Relaxed structures from a DFT study of GaEt3 adsorbed on Mo(110), with half a layer of O in threefold hollows (2×1)

They can include metastable forms and reference structures, such as a clean host or a free molecule. Learned potentials proposed many of the starting structures, and made any amorphous part.

A slab (C6GaH15Mo64O8), relaxed in r2SCAN+rVV10 with the first 32 atoms held:
94
Lattice="10.8912 0 0 -3.6304 10.2683 0 0 0 29" pbc="T T F"
Mo 0.908 1.284 5
Mo 3.63 1.284 5
Mo 6.353 1.284 5
Mo 9.076 1.284 5
Mo 0 3.851 5
Mo 2.723 3.851 5
Mo 5.446 3.851 5
Mo 8.168 3.851 5
Mo -0.908 6.418 5
Mo 1.815 6.418 5
Mo 4.538 6.418 5
Mo 7.261 6.418 5
Mo -1.815 8.985 5
Mo 0.908 8.985 5
Mo 3.63 8.985 5
Mo 6.353 8.985 5
Mo 0 0 7.223
Mo 2.723 0 7.223
Mo 5.446 0 7.223
Mo 8.168 0 7.223
Mo -0.908 2.567 7.223
Mo 1.815 2.567 7.223
Mo 4.538 2.567 7.223
Mo 7.261 2.567 7.223
Mo -1.815 5.134 7.223
Mo 0.908 5.134 7.223
Mo 3.63 5.134 7.223
Mo 6.353 5.134 7.223
Mo -2.723 7.701 7.223
Mo 0 7.701 7.223
Mo 2.723 7.701 7.223
Mo 5.446 7.701 7.223
Mo 3.611 1.299 9.431
Mo 9.058 1.3 9.432
Mo 2.708 3.866 9.429
Mo 8.153 3.863 9.432
Mo 1.797 6.435 9.424
Mo 7.243 6.432 9.429
Mo 0.888 8.999 9.428
Mo 6.334 8.999 9.429
Mo 0.901 1.291 9.493
Mo 6.345 1.293 9.486
Mo -0.006 3.858 9.485
Mo 5.441 3.857 9.488
Mo -0.915 6.427 9.483
Mo 4.535 6.426 9.483
Mo -1.821 8.995 9.484
Mo 3.625 8.993 9.483
Mo 5.327 0.08 11.63
Mo 10.755 0.062 11.626
Mo 3.522 5.216 11.621
Mo 8.971 5.213 11.629
Mo 2.611 7.779 11.633
Mo 8.059 7.77 11.628
Mo 1.832 2.541 11.691
Mo 7.27 2.535 11.691
Mo 4.42 2.639 11.652
Mo 9.86 2.636 11.657
Mo 0.93 5.109 11.687
Mo 6.375 5.103 11.698
Mo 0.024 7.672 11.692
Mo 5.458 7.666 11.692
Mo -0.895 10.239 11.69
Mo 4.548 10.232 11.691
O 6.751 0.911 12.812
O 0.426 3.504 12.8
O 5.853 3.486 12.814
O -0.507 6.049 12.808
O 4.935 6.043 12.808
O -1.403 8.61 12.799
O 4.026 8.613 12.811
O 1.303 0.911 12.865
H 9.406 2.042 13.91
H 7.056 8.908 13.863
H 3.364 2.381 14.054
H -0.142 10.118 14.7
C 7.269 9.152 14.928
Ga 1.046 0.599 14.985
C 9.45 2.208 15.011
C 3.638 1.986 15.057
H 4.732 1.978 15.083
H -1.952 7.763 15.13
H 0.509 3.109 15.244
H 8.923 3.151 15.192
C 3.009 0.623 15.313
H 8.843 1.396 15.421
H 6.278 9.309 15.368
C -0.012 2.192 15.529
H 7.374 7.042 15.52
C 7.966 7.961 15.586
H 3.287 2.741 15.765
H 3.188 0.325 16.353
H -0.034 2.183 16.627
H -2.752 8.152 16.648

A slab (C6GaH15Mo64O8), relaxed in r2SCAN+rVV10 with the first 32 atoms held:
94
Lattice="10.8912 0 0 -3.6304 10.2683 0 0 0 29" pbc="T T F"
Mo 0.908 1.284 5
Mo 3.63 1.284 5
Mo 6.353 1.284 5
Mo 9.076 1.284 5
Mo 0 3.851 5
Mo 2.723 3.851 5
Mo 5.446 3.851 5
Mo 8.168 3.851 5
Mo -0.908 6.418 5
Mo 1.815 6.418 5
Mo 4.538 6.418 5
Mo 7.261 6.418 5
Mo -1.815 8.985 5
Mo 0.908 8.985 5
Mo 3.63 8.985 5
Mo 6.353 8.985 5
Mo 0 0 7.223
Mo 2.723 0 7.223
Mo 5.446 0 7.223
Mo 8.168 0 7.223
Mo -0.908 2.567 7.223
Mo 1.815 2.567 7.223
Mo 4.538 2.567 7.223
Mo 7.261 2.567 7.223
Mo -1.815 5.134 7.223
Mo 0.908 5.134 7.223
Mo 3.63 5.134 7.223
Mo 6.353 5.134 7.223
Mo -2.723 7.701 7.223
Mo 0 7.701 7.223
Mo 2.723 7.701 7.223
Mo 5.446 7.701 7.223
Mo 3.614 1.297 9.432
Mo 9.059 1.302 9.423
Mo 2.703 3.86 9.426
Mo 8.147 3.866 9.43
Mo 1.797 6.436 9.431
Mo 7.241 6.433 9.431
Mo 0.894 8.996 9.435
Mo 6.338 9.001 9.427
Mo 0.905 1.29 9.485
Mo 6.345 1.294 9.484
Mo -0.005 3.86 9.482
Mo 5.439 3.861 9.489
Mo -0.914 6.426 9.483
Mo 4.532 6.427 9.489
Mo -1.819 8.99 9.488
Mo 3.624 8.993 9.482
Mo 5.34 0.074 11.631
Mo 10.784 0.078 11.626
Mo 4.431 2.639 11.64
Mo 9.871 2.645 11.63
Mo 3.502 5.199 11.607
Mo 8.956 5.214 11.628
Mo 8.049 7.778 11.642
Mo 1.828 2.531 11.691
Mo 7.282 2.541 11.694
Mo 0.921 5.096 11.688
Mo 6.365 5.109 11.706
Mo 0.009 7.666 11.695
Mo 5.461 7.675 11.684
Mo 2.597 7.761 11.668
Mo -0.884 10.235 11.701
Mo 4.562 10.247 11.68
O 1.305 0.91 12.809
O 6.757 0.915 12.805
O 0.396 3.477 12.808
O 5.855 3.478 12.811
O -0.512 6.039 12.808
O -1.416 8.614 12.814
O 4.068 8.653 12.793
O 4.915 6.04 12.871
H 2.221 7.092 13.758
H 3.385 3.47 13.981
H 7.452 6.415 14.254
H 5.873 8.405 14.695
C 2.545 7.048 14.83
Ga 4.416 6.309 14.956
H 3.033 9.161 15.03
C 3.428 3.498 15.089
H 1.829 6.329 15.247
H 5.514 4.015 15.31
C 7.293 6.858 15.252
H 3.557 2.458 15.408
H 2.434 3.824 15.408
C 5.927 7.532 15.357
H 8.128 7.548 15.413
H 1.339 8.792 15.387
C 2.366 8.419 15.473
C 4.534 4.423 15.574
H 7.396 6.036 15.964
H 5.788 7.928 16.37
H 2.6 8.371 16.541
H 4.509 4.469 16.671

A slab (C6GaH15Mo64O8), relaxed in r2SCAN+rVV10 with the first 32 atoms held:
94
Lattice="10.8912 0 0 -3.6304 10.2683 0 0 0 29" pbc="T T F"
Mo 0.908 1.284 5
Mo 3.63 1.284 5
Mo 6.353 1.284 5
Mo 9.076 1.284 5
Mo 0 3.851 5
Mo 2.723 3.851 5
Mo 5.446 3.851 5
Mo 8.168 3.851 5
Mo -0.908 6.418 5
Mo 1.815 6.418 5
Mo 4.538 6.418 5
Mo 7.261 6.418 5
Mo -1.815 8.985 5
Mo 0.908 8.985 5
Mo 3.63 8.985 5
Mo 6.353 8.985 5
Mo 0 0 7.223
Mo 2.723 0 7.223
Mo 5.446 0 7.223
Mo 8.168 0 7.223
Mo -0.908 2.567 7.223
Mo 1.815 2.567 7.223
Mo 4.538 2.567 7.223
Mo 7.261 2.567 7.223
Mo -1.815 5.134 7.223
Mo 0.908 5.134 7.223
Mo 3.63 5.134 7.223
Mo 6.353 5.134 7.223
Mo -2.723 7.701 7.223
Mo 0 7.701 7.223
Mo 2.723 7.701 7.223
Mo 5.446 7.701 7.223
Mo 3.612 1.298 9.429
Mo 9.058 1.301 9.423
Mo 2.704 3.864 9.43
Mo 8.148 3.866 9.429
Mo 1.798 6.434 9.433
Mo 7.242 6.433 9.431
Mo 0.892 8.997 9.431
Mo 6.338 9 9.428
Mo 0.904 1.292 9.483
Mo 6.346 1.293 9.483
Mo -0.006 3.859 9.483
Mo 5.439 3.862 9.486
Mo -0.916 6.427 9.485
Mo 4.531 6.425 9.495
Mo -1.82 8.991 9.488
Mo 3.625 8.992 9.483
Mo 5.34 0.077 11.627
Mo 10.783 0.082 11.62
Mo 4.427 2.636 11.63
Mo 9.871 2.644 11.632
Mo 3.492 5.189 11.634
Mo 8.954 5.215 11.63
Mo 1.828 2.531 11.694
Mo 7.282 2.538 11.692
Mo 0.914 5.097 11.686
Mo 6.365 5.105 11.692
Mo 0.007 7.668 11.689
Mo 5.462 7.676 11.689
Mo 2.598 7.77 11.657
Mo 8.049 7.774 11.652
Mo -0.886 10.236 11.697
Mo 4.56 10.243 11.685
O 1.303 0.908 12.809
O 6.753 0.913 12.805
O 0.393 3.478 12.811
O 5.857 3.476 12.801
O -0.51 6.045 12.811
O -1.408 8.621 12.814
O 4.061 8.64 12.798
O 4.932 6.047 12.868
H 2.197 7.119 13.864
H 2.843 4.278 14.064
H 7.008 7.551 14.053
H 4.191 3.267 14.589
H 7.127 5.028 14.715
C 3.572 4.121 14.884
Ga 4.692 5.778 14.992
C 2.202 7.373 14.951
H 1.692 8.338 15.039
H -2.517 7.158 15.088
C 7.28 7.166 15.06
C 6.65 5.805 15.326
H 4.137 8.282 15.267
H 1.556 6.608 15.39
C 3.609 7.363 15.527
H 6.928 7.927 15.76
H 2.127 2.958 16.051
C 2.802 3.811 16.167
H 6.831 5.514 16.367
H 2.197 4.661 16.492
H 3.546 7.346 16.622
H 3.489 3.574 16.983

A slab (C6GaH15Mo64O8), relaxed in r2SCAN+rVV10 with the first 32 atoms held:
94
Lattice="10.8912 0 0 -3.6304 10.2683 0 0 0 29" pbc="T T F"
Mo 0.908 1.284 5
Mo 3.63 1.284 5
Mo 6.353 1.284 5
Mo 9.076 1.284 5
Mo 0 3.851 5
Mo 2.723 3.851 5
Mo 5.446 3.851 5
Mo 8.168 3.851 5
Mo -0.908 6.418 5
Mo 1.815 6.418 5
Mo 4.538 6.418 5
Mo 7.261 6.418 5
Mo -1.815 8.985 5
Mo 0.908 8.985 5
Mo 3.63 8.985 5
Mo 6.353 8.985 5
Mo 0 0 7.223
Mo 2.723 0 7.223
Mo 5.446 0 7.223
Mo 8.168 0 7.223
Mo -0.908 2.567 7.223
Mo 1.815 2.567 7.223
Mo 4.538 2.567 7.223
Mo 7.261 2.567 7.223
Mo -1.815 5.134 7.223
Mo 0.908 5.134 7.223
Mo 3.63 5.134 7.223
Mo 6.353 5.134 7.223
Mo -2.723 7.701 7.223
Mo 0 7.701 7.223
Mo 2.723 7.701 7.223
Mo 5.446 7.701 7.223
Mo 3.613 1.296 9.427
Mo 9.056 1.3 9.434
Mo 2.709 3.869 9.438
Mo 8.15 3.864 9.428
Mo 1.809 6.427 9.435
Mo 7.246 6.431 9.428
Mo 0.888 9.002 9.42
Mo 6.335 9.005 9.424
Mo 0.903 1.295 9.483
Mo 6.347 1.292 9.486
Mo -0.002 3.855 9.489
Mo 5.428 3.868 9.492
Mo -0.912 6.423 9.479
Mo 4.536 6.426 9.489
Mo -1.821 8.992 9.481
Mo 3.625 8.995 9.479
Mo 5.338 0.076 11.635
Mo 10.777 0.07 11.626
Mo 4.417 2.646 11.629
Mo 9.855 2.646 11.637
Mo 8.954 5.204 11.637
Mo 2.616 7.798 11.602
Mo 8.062 7.785 11.625
Mo 1.822 2.529 11.681
Mo 7.278 2.532 11.695
Mo 0.906 5.109 11.673
Mo 6.371 5.103 11.69
Mo 3.519 5.191 11.716
Mo 0.018 7.676 11.683
Mo 5.468 7.671 11.685
Mo -0.887 10.236 11.689
Mo 4.554 10.237 11.702
O 1.299 0.897 12.794
O 6.74 0.909 12.817
O 5.851 3.476 12.814
O -0.5 6.06 12.798
O 5.001 6.076 12.831
O -1.412 8.615 12.806
O 4.032 8.607 12.806
O 0.426 3.457 12.894
H 2.178 5.735 13.541
H 3.27 4.349 13.985
H 8.789 4.108 14.052
H 3.293 1.855 14.341
C 2.518 5.06 14.374
Ga 0.944 3.897 14.931
H 3.996 6.502 15.099
C 8.899 4.062 15.151
H 0.948 1.362 15.256
C 3.05 1.86 15.413
H 8.87 2.999 15.408
H -0.73 5.804 15.351
C 3.126 5.944 15.455
H 7.994 4.526 15.558
C -0.71 4.744 15.612
C 1.574 2.163 15.658
H 3.349 0.88 15.798
H 2.391 6.662 15.828
H 3.705 2.605 15.873
H 3.449 5.333 16.302
H 1.377 2.191 16.736
H -0.647 4.688 16.705

A slab (C6GaH15Mo64O8), relaxed in r2SCAN+rVV10 with the first 32 atoms held:
94
Lattice="10.8912 0 0 -3.6304 10.2683 0 0 0 29" pbc="T T F"
Mo 0.908 1.284 5
Mo 3.63 1.284 5
Mo 6.353 1.284 5
Mo 9.076 1.284 5
Mo 0 3.851 5
Mo 2.723 3.851 5
Mo 5.446 3.851 5
Mo 8.168 3.851 5
Mo -0.908 6.418 5
Mo 1.815 6.418 5
Mo 4.538 6.418 5
Mo 7.261 6.418 5
Mo -1.815 8.985 5
Mo 0.908 8.985 5
Mo 3.63 8.985 5
Mo 6.353 8.985 5
Mo 0 0 7.223
Mo 2.723 0 7.223
Mo 5.446 0 7.223
Mo 8.168 0 7.223
Mo -0.908 2.567 7.223
Mo 1.815 2.567 7.223
Mo 4.538 2.567 7.223
Mo 7.261 2.567 7.223
Mo -1.815 5.134 7.223
Mo 0.908 5.134 7.223
Mo 3.63 5.134 7.223
Mo 6.353 5.134 7.223
Mo -2.723 7.701 7.223
Mo 0 7.701 7.223
Mo 2.723 7.701 7.223
Mo 5.446 7.701 7.223
Mo 3.612 1.312 9.447
Mo 9.056 1.305 9.416
Mo 8.156 3.866 9.427
Mo 1.795 6.431 9.425
Mo 7.244 6.437 9.421
Mo 0.895 8.998 9.428
Mo 6.33 9 9.418
Mo 0.891 1.282 9.472
Mo 6.343 1.305 9.485
Mo 0.003 3.85 9.486
Mo 2.715 3.849 9.465
Mo 5.45 3.861 9.493
Mo -0.912 6.428 9.485
Mo 4.527 6.422 9.479
Mo -1.814 8.99 9.475
Mo 3.624 8.992 9.481
Mo 5.329 0.105 11.627
Mo 10.766 0.113 11.585
Mo 9.893 2.655 11.626
Mo 3.512 5.238 11.628
Mo 8.968 5.22 11.625
Mo 2.615 7.768 11.634
Mo 8.041 7.778 11.605
Mo -0.906 10.232 11.645
Mo 7.276 2.547 11.687
Mo 0.906 5.102 11.687
Mo 6.379 5.096 11.677
Mo 0.029 7.679 11.706
Mo 5.475 7.681 11.679
Mo 4.552 10.24 11.684
Mo 1.863 2.539 11.784
Mo 4.418 2.59 11.766
O 6.769 0.91 12.819
O 0.402 3.49 12.842
O -0.5 6.055 12.815
O 4.984 6.073 12.792
O 4.027 8.608 12.806
O 5.92 3.51 12.85
O -1.429 8.588 12.897
O 1.315 0.748 12.965
C 3.271 2.88 13.739
H 2.359 2.348 14.037
H 4.069 2.191 14.067
H 2.697 4.969 14.094
C 3.347 4.184 14.52
Ga -1.988 9.705 14.479
H 4.075 0.109 14.629
H 4.36 4.579 14.553
H 6.906 8.165 14.613
H 6.393 9.83 14.739
H 0.339 7.877 15.041
C 7.14 9.116 15.106
C -0.254 9.956 15.36
H 2.99 4.045 15.545
C 0.268 8.604 15.856
H 3.303 0.409 16.178
H 1.266 8.699 16.293
H -0.383 8.171 16.619
C 7.049 8.966 16.626
H 6.049 8.652 16.935
H 7.754 8.22 16.998
H 7.268 9.906 17.139

A slab (C6GaH15Mo64O8), relaxed in rev-vdW-DF2 with the first 32 atoms held:
94
Lattice="10.9054 0 0 -3.6351 10.2817 0 0 0 29.0377" pbc="T T F"
Mo 0.909 1.286 5.007
Mo 3.635 1.286 5.007
Mo 6.361 1.286 5.007
Mo 9.088 1.286 5.007
Mo 0 3.856 5.007
Mo 2.727 3.856 5.007
Mo 5.453 3.856 5.007
Mo 8.179 3.856 5.007
Mo -0.909 6.426 5.007
Mo 1.817 6.426 5.007
Mo 4.544 6.426 5.007
Mo 7.27 6.426 5.007
Mo -1.817 8.997 5.007
Mo 0.909 8.997 5.007
Mo 3.635 8.997 5.007
Mo 6.361 8.997 5.007
Mo 0 0 7.232
Mo 2.727 0 7.232
Mo 5.453 0 7.232
Mo 8.179 0 7.232
Mo -0.909 2.57 7.232
Mo 1.817 2.57 7.232
Mo 4.544 2.57 7.232
Mo 7.27 2.57 7.232
Mo -1.817 5.141 7.232
Mo 0.909 5.141 7.232
Mo 3.635 5.141 7.232
Mo 6.361 5.141 7.232
Mo -2.727 7.711 7.232
Mo 0 7.711 7.232
Mo 2.727 7.711 7.232
Mo 5.453 7.711 7.232
Mo 3.615 1.302 9.442
Mo 9.068 1.303 9.442
Mo 2.71 3.872 9.44
Mo 8.162 3.869 9.443
Mo 1.798 6.443 9.436
Mo 7.251 6.441 9.44
Mo 0.888 9.012 9.44
Mo 6.34 9.011 9.439
Mo 0.901 1.292 9.503
Mo 6.352 1.294 9.497
Mo -0.008 3.862 9.498
Mo 5.446 3.862 9.5
Mo -0.917 6.435 9.496
Mo 4.54 6.435 9.496
Mo -1.825 9.006 9.495
Mo 3.628 9.005 9.496
Mo 5.331 0.087 11.645
Mo 10.772 0.075 11.638
Mo 3.524 5.229 11.639
Mo 8.98 5.227 11.645
Mo 2.612 7.796 11.649
Mo 8.066 7.79 11.642
Mo 1.825 2.547 11.703
Mo 7.271 2.545 11.7
Mo 4.422 2.649 11.665
Mo 9.872 2.647 11.67
Mo 0.924 5.121 11.7
Mo 6.376 5.117 11.709
Mo 0.016 7.689 11.702
Mo 5.459 7.685 11.705
Mo -0.905 10.259 11.702
Mo 4.548 10.254 11.702
O 6.762 0.916 12.835
O 0.426 3.509 12.827
O 5.863 3.495 12.837
O -0.504 6.06 12.833
O 4.945 6.056 12.834
O -1.401 8.624 12.825
O 4.034 8.629 12.836
O 1.307 0.912 12.888
H 9.373 2.075 13.974
H 7.083 8.888 13.953
H 3.401 2.369 14.111
H -0.144 10.133 14.805
C 7.293 9.124 15.026
Ga 1.03 0.593 15.088
C 3.642 2.003 15.141
C 9.413 2.188 15.089
H 4.743 1.999 15.204
H -1.904 7.765 15.208
H 0.46 3.117 15.3
H 8.857 3.115 15.314
C 3.01 0.641 15.41
H 8.825 1.337 15.47
H 6.295 9.266 15.477
C -0.059 2.195 15.604
H 7.444 7.01 15.619
C 8.023 7.947 15.678
H 3.263 2.78 15.823
H 3.173 0.353 16.464
H -0.07 2.197 16.709
H -2.699 8.141 16.747

A slab (C6GaH15Mo64O8), relaxed in vdW-DF2 with the first 32 atoms held:
94
Lattice="11.1831 0 0 -3.7277 10.5435 0 0 0 29.7772" pbc="T T F"
Mo 0.932 1.318 5.134
Mo 3.727 1.318 5.134
Mo 6.523 1.318 5.134
Mo 9.319 1.318 5.134
Mo 0 3.954 5.134
Mo 2.796 3.954 5.134
Mo 5.592 3.954 5.134
Mo 8.387 3.954 5.134
Mo -0.932 6.59 5.134
Mo 1.864 6.59 5.134
Mo 4.66 6.59 5.134
Mo 7.456 6.59 5.134
Mo -1.864 9.226 5.134
Mo 0.932 9.226 5.134
Mo 3.727 9.226 5.134
Mo 6.523 9.226 5.134
Mo 0 0 7.417
Mo 2.796 0 7.417
Mo 5.592 0 7.417
Mo 8.387 0 7.417
Mo -0.932 2.636 7.417
Mo 1.864 2.636 7.417
Mo 4.66 2.636 7.417
Mo 7.456 2.636 7.417
Mo -1.864 5.272 7.417
Mo 0.932 5.272 7.417
Mo 3.727 5.272 7.417
Mo 6.523 5.272 7.417
Mo -2.796 7.907 7.417
Mo 0 7.907 7.417
Mo 2.796 7.907 7.417
Mo 5.592 7.907 7.417
Mo 0.93 1.325 9.747
Mo 3.707 1.336 9.683
Mo 6.519 1.326 9.74
Mo 9.298 1.335 9.682
Mo -0.005 3.961 9.741
Mo 2.776 3.97 9.682
Mo 5.588 3.961 9.742
Mo 8.367 3.97 9.683
Mo -0.935 6.597 9.739
Mo 1.844 6.606 9.679
Mo 4.658 6.598 9.74
Mo 7.435 6.606 9.682
Mo -1.867 9.235 9.737
Mo 0.911 9.241 9.682
Mo 3.725 9.233 9.74
Mo 6.502 9.242 9.681
Mo 5.456 0.086 11.944
Mo 11.042 0.083 11.94
Mo 3.598 5.356 11.941
Mo 9.191 5.358 11.946
Mo 2.666 7.992 11.947
Mo 8.257 7.987 11.938
Mo 1.892 2.593 12.013
Mo 7.482 2.596 12.007
Mo 4.523 2.719 11.954
Mo 10.114 2.715 11.953
Mo 0.967 5.235 12.009
Mo 6.558 5.233 12.014
Mo 0.036 7.869 12.008
Mo 5.623 7.867 12.013
Mo -0.905 10.509 12.008
Mo 4.69 10.502 12.01
O 6.932 0.927 13.13
O 0.422 3.575 13.125
O 6.006 3.567 13.131
O -0.52 6.201 13.13
O 5.067 6.198 13.13
O -1.446 8.832 13.118
O 4.136 8.836 13.132
O 1.339 0.915 13.186
H 9.654 2.036 14.616
H 7.311 9.125 14.688
H 3.503 2.592 14.752
H 3.655 0.022 15.109
H -1.733 8.027 15.565
Ga 1.179 0.604 15.675
C 3.798 2.124 15.705
H 4.893 2.134 15.73
C 9.762 2.166 15.705
H 0.531 3.136 15.676
C 7.688 9.33 15.702
C 3.212 0.705 15.845
H 9.2 3.07 15.968
C 0.063 2.251 16.114
H 9.253 1.313 16.164
H 8.015 7.205 16.186
C -2.619 8.155 16.191
H 6.795 9.43 16.329
H 3.438 2.788 16.495
H 3.469 0.29 16.827
H 0.135 2.369 17.203
H -2.275 8.32 17.216

A slab (C6GaH15Mo64O8), relaxed in rev-vdW-DF2 with the first 32 atoms held:
94
Lattice="10.9054 0 0 -3.6351 10.2817 0 0 0 29.0377" pbc="T T F"
Mo 0.909 1.286 5.007
Mo 3.635 1.286 5.007
Mo 6.361 1.286 5.007
Mo 9.088 1.286 5.007
Mo 0 3.856 5.007
Mo 2.727 3.856 5.007
Mo 5.453 3.856 5.007
Mo 8.179 3.856 5.007
Mo -0.909 6.426 5.007
Mo 1.817 6.426 5.007
Mo 4.544 6.426 5.007
Mo 7.27 6.426 5.007
Mo -1.817 8.997 5.007
Mo 0.909 8.997 5.007
Mo 3.635 8.997 5.007
Mo 6.361 8.997 5.007
Mo 0 0 7.232
Mo 2.727 0 7.232
Mo 5.453 0 7.232
Mo 8.179 0 7.232
Mo -0.909 2.57 7.232
Mo 1.817 2.57 7.232
Mo 4.544 2.57 7.232
Mo 7.27 2.57 7.232
Mo -1.817 5.141 7.232
Mo 0.909 5.141 7.232
Mo 3.635 5.141 7.232
Mo 6.361 5.141 7.232
Mo -2.727 7.711 7.232
Mo 0 7.711 7.232
Mo 2.727 7.711 7.232
Mo 5.453 7.711 7.232
Mo 9.067 1.307 9.426
Mo 8.165 3.872 9.438
Mo 1.796 6.442 9.437
Mo 7.252 6.445 9.43
Mo 0.894 9.012 9.441
Mo 6.338 9.012 9.428
Mo 0.894 1.285 9.483
Mo 3.616 1.316 9.459
Mo 6.35 1.307 9.498
Mo 0.003 3.854 9.497
Mo 2.717 3.854 9.476
Mo 5.457 3.865 9.504
Mo -0.915 6.437 9.498
Mo 4.531 6.43 9.491
Mo -1.817 9.002 9.485
Mo 3.628 9.005 9.494
Mo 5.333 0.109 11.645
Mo 10.783 0.119 11.599
Mo 9.903 2.663 11.64
Mo 8.978 5.235 11.64
Mo 3.517 5.252 11.638
Mo 8.05 7.794 11.619
Mo 7.28 2.554 11.697
Mo 0.901 5.112 11.699
Mo 6.379 5.109 11.688
Mo 0.02 7.696 11.718
Mo 5.474 7.695 11.689
Mo 2.614 7.789 11.65
Mo -0.918 10.249 11.657
Mo 4.553 10.258 11.693
Mo 1.857 2.548 11.799
Mo 4.423 2.606 11.778
O 6.786 0.913 12.844
O -0.495 6.065 12.841
O 4.991 6.08 12.818
O 4.04 8.621 12.833
O 0.398 3.495 12.868
O 5.934 3.516 12.873
O -1.429 8.599 12.923
O 1.316 0.755 12.986
C 3.269 2.884 13.76
H 4.076 2.185 14.072
H 2.353 2.343 14.057
H 2.686 4.973 14.149
H 9.675 0.595 14.426
H 6.787 8.425 14.519
H 4.165 0.086 14.594
C 3.345 4.179 14.562
H 4.365 4.581 14.599
Ga -1.936 9.726 14.559
H 0.426 7.874 15.095
C 7.186 9.181 15.218
C 9.834 0.059 15.378
C -0.148 9.974 15.369
H 2.993 4.019 15.596
H 5.21 9.983 15.707
C 0.374 8.63 15.895
H 10.185 0.803 16.11
H 3.438 0.447 16.17
H 7.343 8.665 16.18
H 1.388 8.734 16.311
H -0.268 8.221 16.691

A slab (C6GaH15Mo64O8), relaxed in vdW-DF2 with the first 32 atoms held:
94
Lattice="11.1831 0 0 -3.7277 10.5435 0 0 0 29.7772" pbc="T T F"
Mo 0.932 1.318 5.134
Mo 3.727 1.318 5.134
Mo 6.523 1.318 5.134
Mo 9.319 1.318 5.134
Mo 0 3.954 5.134
Mo 2.796 3.954 5.134
Mo 5.592 3.954 5.134
Mo 8.387 3.954 5.134
Mo -0.932 6.59 5.134
Mo 1.864 6.59 5.134
Mo 4.66 6.59 5.134
Mo 7.456 6.59 5.134
Mo -1.864 9.226 5.134
Mo 0.932 9.226 5.134
Mo 3.727 9.226 5.134
Mo 6.523 9.226 5.134
Mo 0 0 7.417
Mo 2.796 0 7.417
Mo 5.592 0 7.417
Mo 8.387 0 7.417
Mo -0.932 2.636 7.417
Mo 1.864 2.636 7.417
Mo 4.66 2.636 7.417
Mo 7.456 2.636 7.417
Mo -1.864 5.272 7.417
Mo 0.932 5.272 7.417
Mo 3.727 5.272 7.417
Mo 6.523 5.272 7.417
Mo -2.796 7.907 7.417
Mo 0 7.907 7.417
Mo 2.796 7.907 7.417
Mo 5.592 7.907 7.417
Mo 0.916 1.317 9.73
Mo 6.513 1.344 9.741
Mo 9.297 1.341 9.667
Mo 3.707 1.353 9.703
Mo 2.79 3.947 9.723
Mo 0.008 3.951 9.743
Mo 5.604 3.963 9.748
Mo 8.376 3.971 9.68
Mo -0.935 6.601 9.742
Mo 1.836 6.608 9.672
Mo 4.649 6.597 9.726
Mo 7.436 6.611 9.67
Mo -1.858 9.23 9.73
Mo 0.92 9.24 9.682
Mo 3.724 9.232 9.737
Mo 6.5 9.242 9.671
Mo 5.452 0.121 11.932
Mo 11.04 0.128 11.899
Mo 10.15 2.721 11.942
Mo 3.591 5.402 11.908
Mo 9.194 5.368 11.938
Mo 8.241 7.979 11.918
Mo 7.489 2.608 12
Mo 0.946 5.228 12.002
Mo 6.56 5.221 11.992
Mo 0.04 7.88 12.026
Mo 5.637 7.876 11.995
Mo 2.669 7.973 11.953
Mo -0.93 10.495 11.954
Mo 4.686 10.504 11.994
Mo 1.941 2.602 12.121
Mo 4.521 2.649 12.11
O 6.962 0.922 13.138
O -0.504 6.208 13.14
O 5.109 6.212 13.11
O 4.132 8.826 13.128
O 0.416 3.569 13.17
O 6.087 3.594 13.177
O -1.478 8.809 13.232
O 1.348 0.746 13.3
C 3.392 2.865 14.218
H 4.2 2.172 14.495
H 2.475 2.343 14.501
H 2.727 4.888 14.767
H 4.47 4.635 14.948
Ga -2.031 9.937 14.933
C 3.496 4.158 15.046
H 4.196 0.019 15.132
H 7.072 8.436 15.11
H 6.609 10.124 15.253
H 0.337 8.048 15.576
C 7.332 9.38 15.598
C -0.247 10.152 15.848
H 3.335 3.932 16.107
C 0.244 8.784 16.38
H 3.379 0.334 16.659
H 1.227 8.881 16.85
H -0.438 8.37 17.127
C 7.281 9.23 17.136
H 7.978 8.466 17.489
H 6.28 8.94 17.465
H 7.534 10.166 17.642
